Relaxed structures: P-3m1 MgI2(0001) on P-3m1 CaMg2As2(0001)

1 cell of MgI2(0001) on 1 of CaMg2As2(0001), with [2-1-10] along [11-20]; the film is strained by +4.3% and +4.3% in the plane and −2.4% along its normal. The learned potential PET-MAD placed the film on the substrate, for up to three pairs of terminations. DFT then relaxed up to 6 Å on each side of the interface, with the rest of the substrate held and the rest of the film rigid, and the same atoms of each slab alone.

The interface (6 As, 3 Ca, 6 I and 9 Mg atoms), relaxed in r2SCAN+rVV10:
24
Lattice="4.3354 0 0 -2.1677 3.7546 0 0 0 51.84" pbc="T T F"
Mg 2.165 1.256 6.62
As -0.002 2.506 7.239
Ca 0.004 0.004 9.073
As 2.168 1.251 10.821
Mg 0 2.503 11.639
Mg 2.168 1.252 13.541
As 0 2.503 14.36
Ca 0 0 16.14
As 2.168 1.252 17.92
Mg 0 2.503 18.738
Mg 2.168 1.252 20.641
As -0.001 2.503 21.455
Ca -0.001 0.001 23.215
As 2.166 1.253 25.043
Mg -0.002 2.505 25.653
I -0.009 2.521 28.808
Mg -0.009 0.019 30.4
I 2.16 1.271 32.003
I -0.013 2.541 35.469
Mg -0.013 0.037 37.075
I 2.155 1.289 38.682
I -0.017 2.538 42.185
Mg -0.019 0.033 43.789
I 2.151 1.288 45.386

The strained slab of P-3m1 MgI2(0001) alone (6 I and 3 Mg atoms), relaxed in r2SCAN+rVV10:
9
Lattice="4.3354 0 0 -2.1677 3.7546 0 0 0 30.24" pbc="T T F"
I -0.02 2.56 6.809
Mg -0.02 0.058 8.404
I 2.147 1.306 10.008
I -0.018 2.562 13.514
Mg -0.018 0.058 15.12
I 2.149 1.311 16.726
I -0.023 2.559 20.23
Mg -0.024 0.054 21.833
I 2.146 1.309 23.431
